Relaxed structures from a DFT study of gaseous LaMe3; name: trimethyllanthanum

They can include metastable forms and fragments. An ion may have rearranged or come apart. Learned potentials proposed many of the starting structures.

The neutral form of LaMe3 (3 C, 9 H and 1 La atoms, singlet), relaxed in ωB97X-D3(BJ):
13
pbc="F F F"
La -0.392 -0.803 -0.195
C 1.312 -0.222 -1.916
H 1.079 0.741 -2.411
H 2.32 -0.11 -1.469
H 1.415 -0.97 -2.729
C -2.102 1.007 -0.136
H -1.878 1.802 -0.874
H -2.14 1.501 0.855
H -3.137 0.669 -0.352
C 0.734 -0.9 2.024
H 0.319 -0.15 2.727
H 1.818 -0.684 1.94
H 0.653 -1.88 2.536

The cation of LaMe3 (3 C, 9 H and 1 La atoms, charge +1, doublet), relaxed in ωB97X-D3(BJ):
13
pbc="F F F"
La -0.485 -1.249 -0.279
C 1.066 -0.247 -1.803
H 0.649 0.182 -2.733
H 1.677 0.536 -1.317
H 1.775 -1.044 -2.112
C -1.847 1.198 -0.068
H -1.178 1.543 -0.869
H -1.49 1.225 0.97
H -2.924 1.146 -0.261
C 0.531 -0.852 1.852
H -0.15 -0.729 2.714
H 1.207 0.023 1.831
H 1.171 -1.731 2.076

The anion of LaMe3 (3 C, 9 H and 1 La atoms, charge -1, doublet), relaxed in ωB97X-D3(BJ):
13
pbc="F F F"
La -0.313 0.027 0.894
C -1.605 -1.683 -0.491
H -2.371 -2.177 0.146
H -0.971 -2.491 -0.911
H -2.149 -1.224 -1.342
C 2.156 -0.611 0.799
H 2.334 -1.55 0.234
H 2.795 0.169 0.336
H 2.549 -0.778 1.825
C -0.569 2.296 -0.245
H -1.232 2.27 -1.135
H -1.018 3.022 0.466
H 0.397 2.73 -0.576
